Relaxed structures: P63/mmc Nb2AlC(0001) on R-3c Cr2O3(0001)

7 cells of Nb2AlC(0001) on 3 of Cr2O3(0001), with [5-4-10] along [10-10]; the film is strained by +4.5% and +4.5% in the plane and −4.2% along its normal. The learned potential PET-MAD placed the film on the substrate, for up to three pairs of terminations. DFT then relaxed up to 6 Å on each side of the interface, with the rest of the substrate held and the rest of the film rigid, and the same atoms of each slab alone.

The interface (14 Al, 14 C, 48 Cr, 28 Nb and 72 O atoms), relaxed in r2SCAN+rVV10:
176
Lattice="0 8.5616 0 -7.4145 -4.2808 0 0 0 43.2" pbc="T T F"
Cr -2.473 -1.426 6.85
Cr -4.945 2.854 6.85
Cr -0.002 2.854 6.85
O -5.656 -1.366 7.008
O -3.406 0.067 7.009
O -5.771 1.299 7.008
O -0.827 1.299 7.008
O -3.185 2.915 7.008
O -5.878 4.348 7.009
O -0.935 4.348 7.009
O -3.299 5.579 7.008
O -0.713 7.196 7.008
Cr -4.944 -2.854 7.918
Cr -2.472 1.427 7.918
Cr -0.001 5.707 7.918
Cr -4.944 0 8.265
Cr -0.001 0 8.265
Cr -2.472 4.281 8.265
O -6.471 -2.86 9.266
O -4.184 -1.527 9.265
O -6.646 0.105 9.265
O -1.703 0.105 9.265
O -3.999 1.421 9.266
O -6.655 2.754 9.265
O -1.712 2.754 9.265
O -4.175 4.386 9.265
O -1.528 5.701 9.266
Cr -2.472 -1.427 10.117
Cr -4.944 2.854 10.117
Cr -0.001 2.854 10.117
Cr -4.943 -2.853 10.695
Cr -2.472 1.427 10.695
Cr 0 5.708 10.695
O -5.894 -1.427 11.535
O -3.232 -0.11 11.535
O -5.703 1.537 11.535
O -0.76 1.537 11.535
O -3.422 2.854 11.535
O -5.703 4.171 11.535
O -0.76 4.171 11.535
O -3.232 5.818 11.535
O -0.951 7.135 11.535
Cr -4.943 0 12.484
Cr 0 0 12.484
Cr -2.471 4.281 12.484
Cr -2.471 -1.427 12.858
Cr -4.943 2.854 12.858
Cr 0 2.854 12.858
O -6.654 -2.964 13.806
O -4.183 -1.317 13.806
O -6.463 0 13.806
O -1.52 0 13.806
O -4.183 1.317 13.806
O -6.654 2.964 13.806
O -1.711 2.964 13.806
O -3.992 4.281 13.806
O -1.711 5.598 13.806
Cr -4.943 -2.854 14.755
Cr -2.471 1.427 14.755
Cr 0 5.708 14.755
Cr -4.943 0 15.129
Cr 0 0 15.129
Cr -2.471 4.281 15.129
O -5.703 -1.537 16.077
O -3.232 0.11 16.077
O -5.894 1.427 16.077
O -0.951 1.427 16.077
O -3.232 2.744 16.077
O -5.703 4.391 16.077
O -0.76 4.391 16.077
O -3.422 5.708 16.077
O -0.76 7.024 16.077
Cr -2.471 -1.427 17.026
Cr -4.943 2.854 17.026
Cr 0 2.854 17.026
Cr -4.943 -2.854 17.4
Cr -2.471 1.427 17.4
Cr 0 5.708 17.4
O -6.654 -2.744 18.348
O -3.992 -1.427 18.348
O -6.654 -0.11 18.348
O -1.711 -0.11 18.348
O -4.183 1.537 18.348
O -6.463 2.854 18.348
O -1.52 2.854 18.348
O -4.183 4.171 18.348
O -1.711 5.818 18.348
Cr -4.936 -0.004 19.303
Cr -0.001 0.008 19.304
Cr -2.478 4.276 19.305
Cr -7.392 -1.418 19.644
Cr -4.962 2.87 19.644
Cr -2.475 7.11 19.644
O -3.361 -0.014 20.566
O -0.783 1.379 20.567
O -3.277 2.919 20.568
O -5.685 -1.319 20.675
O -5.662 1.36 20.657
O -0.932 4.224 20.66
O -5.9 4.298 20.675
O -3.242 5.583 20.677
O -0.816 7.256 20.657
Cr -7.411 1.43 21.561
Cr -2.479 1.428 21.612
Cr -4.942 5.707 21.767
Cr -4.753 -0.046 21.915
Cr -0.055 0.187 21.913
Cr -2.608 4.14 21.919
O -6.571 -2.652 22.924
O -3.95 -1.544 22.929
O -1.707 0.251 22.932
O -1.839 2.678 22.943
O -4.306 4.192 22.929
O -6.213 0.564 23.003
O -3.88 1.346 22.955
Cr -5.362 2.535 23.003
O -7.278 2.906 23.012
Cr -0.072 3.364 22.989
O -1.346 5.09 23.012
Cr -1.985 6.937 23
Nb -2.444 1.41 24.787
Nb -6.717 -2.274 25.117
Nb -3.542 -1.602 25.124
Nb -5.654 0.784 25.131
Nb -4.547 3.864 25.128
Nb -1.416 4.523 25.138
Nb -0.286 7.531 25.148
C -2.098 -0.403 26.203
C -7.404 1.417 26.23
C -4.203 2.02 26.198
C -1.074 2.629 26.2
C -5.335 -1.04 26.256
C -6.32 4.45 26.264
C -3.157 5.131 26.256
Nb -7.06 -0.414 27.434
Nb -3.852 0.213 27.395
Nb -0.732 0.817 27.398
Nb -5.997 2.622 27.445
Nb -2.813 3.22 27.4
Nb -4.942 5.695 27.432
Nb -1.755 6.309 27.443
Al -6.697 -2.252 29.6
Al -3.52 -1.641 29.6
Al -5.638 0.805 29.6
Al -2.461 1.417 29.6
Al -4.579 3.863 29.6
Al -1.401 4.475 29.6
Al -0.342 7.532 29.6
Nb -7.05 -0.416 31.747
Nb -3.872 0.196 31.747
Nb -0.694 0.807 31.747
Nb -5.99 2.642 31.747
Nb -2.813 3.253 31.747
Nb -4.931 5.699 31.747
Nb -1.754 6.311 31.747
C -5.285 -1.027 32.925
C -2.107 -0.416 32.925
C -7.404 1.419 32.925
C -4.226 2.03 32.925
C -1.048 2.642 32.925
C -6.344 4.476 32.925
C -3.167 5.088 32.925
Nb -6.695 -2.251 34.109
Nb -3.517 -1.639 34.109
Nb -5.636 0.807 34.109
Nb -2.458 1.418 34.109
Nb -4.576 3.864 34.109
Nb -1.399 4.476 34.109
Nb -0.34 7.534 34.109
Al -7.053 -0.426 36.251
Al -3.875 0.186 36.251
Al -0.697 0.797 36.251
Al -5.993 2.632 36.251
Al -2.816 3.243 36.251
Al -4.934 5.689 36.251
Al -1.756 6.301 36.251

The strained slab of P63/mmc Nb2AlC(0001) alone (14 Al, 14 C and 28 Nb atoms), relaxed in r2SCAN+rVV10:
56
Lattice="0 8.5616 0 -7.4145 -4.2808 0 0 0 25.6" pbc="T T F"
Nb -6.699 -2.218 7.219
Nb -3.521 -1.606 7.219
Nb -5.64 0.84 7.219
Nb -2.462 1.451 7.219
Nb -4.581 3.898 7.219
Nb -1.403 4.509 7.219
Nb -0.344 7.567 7.219
C -5.292 -1.007 8.3
C -2.115 -0.395 8.3
C -7.411 1.44 8.3
C -4.233 2.051 8.3
C -1.056 2.663 8.3
C -6.352 4.497 8.3
C -3.174 5.109 8.3
Nb -4.945 -2.852 9.508
Nb -7.064 -0.406 9.508
Nb -3.886 0.206 9.508
Nb -0.708 0.817 9.508
Nb -6.004 2.652 9.508
Nb -2.827 3.263 9.508
Nb -1.767 6.321 9.508
Al -6.704 -2.239 11.697
Al -3.526 -1.628 11.697
Al -5.645 0.819 11.697
Al -2.467 1.43 11.697
Al -4.585 3.876 11.697
Al -1.408 4.488 11.697
Al -0.349 7.545 11.697
Nb -4.938 -2.849 13.844
Nb -7.056 -0.403 13.844
Nb -3.879 0.209 13.844
Nb -0.701 0.82 13.844
Nb -5.997 2.655 13.844
Nb -2.819 3.266 13.844
Nb -1.76 6.324 13.844
C -5.292 -1.014 15.023
C -2.114 -0.403 15.023
C -7.41 1.432 15.023
C -4.232 2.043 15.023
C -1.055 2.655 15.023
C -6.351 4.489 15.023
C -3.173 5.101 15.023
Nb -6.702 -2.238 16.207
Nb -3.524 -1.626 16.207
Nb -5.642 0.82 16.207
Nb -2.465 1.431 16.207
Nb -4.583 3.877 16.207
Nb -1.405 4.489 16.207
Nb -0.346 7.547 16.207
Al -7.059 -0.413 18.348
Al -3.881 0.199 18.348
Al -0.704 0.81 18.348
Al -6 2.645 18.348
Al -2.822 3.256 18.348
Al -4.941 5.703 18.348
Al -1.763 6.314 18.348

The strained slab of P63/mmc Nb2AlC(0001) alone (14 Al, 14 C and 28 Nb atoms), relaxed in r2SCAN+rVV10:
56
Lattice="0 8.5616 0 -7.4145 -4.2808 0 0 0 25.6" pbc="T T F"
Al -7.073 -0.417 7.245
Al -3.897 0.193 7.245
Al -0.72 0.807 7.245
Al -6.013 2.641 7.245
Al -2.837 3.252 7.245
Al -4.954 5.699 7.245
Al -1.78 6.31 7.245
Nb -6.702 -2.236 9.373
Nb -3.525 -1.625 9.374
Nb -5.643 0.821 9.373
Nb -2.466 1.433 9.373
Nb -4.583 3.879 9.373
Nb -1.406 4.49 9.373
Nb -0.347 7.548 9.373
C -5.299 -1.025 10.569
C -2.121 -0.414 10.569
C -4.24 2.032 10.569
C -1.062 2.644 10.569
C -6.358 4.478 10.569
C -3.18 5.09 10.569
C -0.003 5.702 10.569
Nb -7.072 -0.424 11.758
Nb -3.894 0.188 11.758
Nb -0.716 0.799 11.758
Nb -6.012 2.634 11.758
Nb -2.834 3.246 11.758
Nb -4.953 5.692 11.758
Nb -1.775 6.303 11.758
Al -6.711 -2.248 13.908
Al -3.533 -1.636 13.908
Al -5.652 0.81 13.908
Al -2.474 1.421 13.908
Al -4.592 3.868 13.908
Al -1.415 4.479 13.908
Al -0.355 7.537 13.908
Nb -7.068 -0.415 16.082
Nb -3.89 0.196 16.082
Nb -0.712 0.808 16.082
Nb -6.008 2.643 16.082
Nb -2.831 3.254 16.082
Nb -4.949 5.7 16.082
Nb -1.772 6.312 16.082
C -5.301 -1.027 17.22
C -2.123 -0.416 17.22
C -4.242 2.031 17.22
C -1.064 2.642 17.22
C -6.36 4.477 17.22
C -3.183 5.088 17.22
C -0.005 5.7 17.22
Nb -6.713 -2.251 18.354
Nb -3.535 -1.639 18.354
Nb -5.654 0.807 18.354
Nb -2.476 1.418 18.354
Nb -4.595 3.864 18.354
Nb -1.417 4.476 18.354
Nb -0.358 7.534 18.354
